Relaxed structures: β-Al1.25In0.5Ga0.25O3/β-Al1.5In0.5O3 on β-Ga2O3(−201)

Each layer is strained to the substrate's lattice, and an alloy is one ordered cell. In a superlattice, the layers' middles were held while the interfaces relaxed.

A superlattice of the two layers (Al33Ga3In12O72), relaxed in r2SCAN:
120
Lattice="14.7367 0 0 0 3.039 0 5.8446 0 28.2183" pbc="T T T"
In 4.981 0 0.007
Al 2.167 1.52 0.052
O 13.225 0 0.907
O 10.904 1.52 0.987
O 3.113 0 1.123
O 5.743 1.52 1.185
O 0.788 1.52 1.278
O 8.093 0 1.422
Al 14.776 0 1.799
Al 7.304 1.52 1.918
Ga 10.88 1.52 2.822
Al 3.386 0 2.923
O 10.029 0 3.39
O 2.647 1.52 3.436
O 12.537 1.52 3.498
O 15.073 0 3.596
O 7.244 1.52 3.692
O 4.934 0 3.812
In 13.194 0 4.73
Al 1.273 1.52 4.658
In 8.383 0 4.751
Al 5.583 1.52 4.76
O 1.923 0 5.618
O 14.349 1.52 5.715
O 6.526 0 5.846
O 9.151 1.52 5.93
O 4.214 1.52 5.995
O 11.514 0 6.12
Al 3.468 0 6.518
Al 10.725 1.52 6.633
Ga 14.313 1.52 7.549
Al 6.813 0 7.646
O 13.452 0 8.1
O 6.076 1.52 8.158
O 15.967 1.52 8.225
O 3.766 0 8.316
O 10.678 1.52 8.408
O 8.361 0 8.536
Al 4.703 1.52 9.38
In 11.81 0 9.468
In 16.626 0 9.455
Al 9.012 1.52 9.481
O 5.353 0 10.344
O 3.047 1.52 10.437
O 9.952 0 10.566
O 12.576 1.52 10.645
O 7.644 1.52 10.725
O 14.942 0 10.833
Al 6.896 0 11.249
Al 14.152 1.52 11.338
Ga 3.029 1.52 12.273
Al 10.235 0 12.365
O 16.891 0 12.809
O 9.501 1.52 12.883
O 4.676 1.52 12.97
O 7.199 0 13.053
O 14.101 1.52 13.11
O 11.787 0 13.245
Al 8.135 1.52 14.116
In 5.343 0 14.204
In 15.237 0 14.164
Al 12.443 1.52 14.184
O 8.791 0 15.068
O 6.488 1.52 15.215
O 13.383 0 15.269
O 15.997 1.52 15.343
O 11.082 1.52 15.427
O 3.627 0 15.535
Al 10.341 0 15.946
Al 17.573 1.52 16.029
Al 6.435 1.52 16.983
Al 13.667 0 17.068
O 5.638 0 17.449
O 12.925 1.52 17.584
O 10.611 0 17.746
O 7.995 1.52 17.699
O 17.543 1.52 17.8
O 15.224 0 17.94
In 3.958 0 18.827
Al 11.554 1.52 18.816
In 8.749 0 18.877
Al 15.886 1.52 18.883
O 12.216 0 19.762
O 9.904 1.52 19.894
O 16.83 0 19.953
O 4.709 1.52 20.006
O 14.516 1.52 20.117
O 7.062 0 20.243
Al 13.772 0 20.633
Al 6.273 1.52 20.721
Al 9.862 1.52 21.664
Al 17.1 0 21.751
O 9.073 0 22.141
O 16.356 1.52 22.268
O 14.042 0 22.432
O 11.426 1.52 22.378
O 6.231 1.52 22.49
O 18.656 0 22.623
In 7.391 0 23.516
Al 14.984 1.52 23.501
In 12.177 0 23.558
Al 19.317 1.52 23.568
O 15.645 0 24.443
O 5.526 0 24.638
O 13.328 1.52 24.578
O 8.142 1.52 24.698
O 17.946 1.52 24.792
O 10.493 0 24.934
Al 17.204 0 25.309
Al 9.705 1.52 25.422
Al 13.271 1.52 26.346
Al 5.803 0 26.438
O 12.491 0 26.833
O 19.793 1.52 26.949
O 14.84 1.52 27.042
O 17.471 0 27.101
O 9.671 1.52 27.194
O 7.356 0 27.318
In 15.586 0 28.215
Al 18.415 1.52 28.171
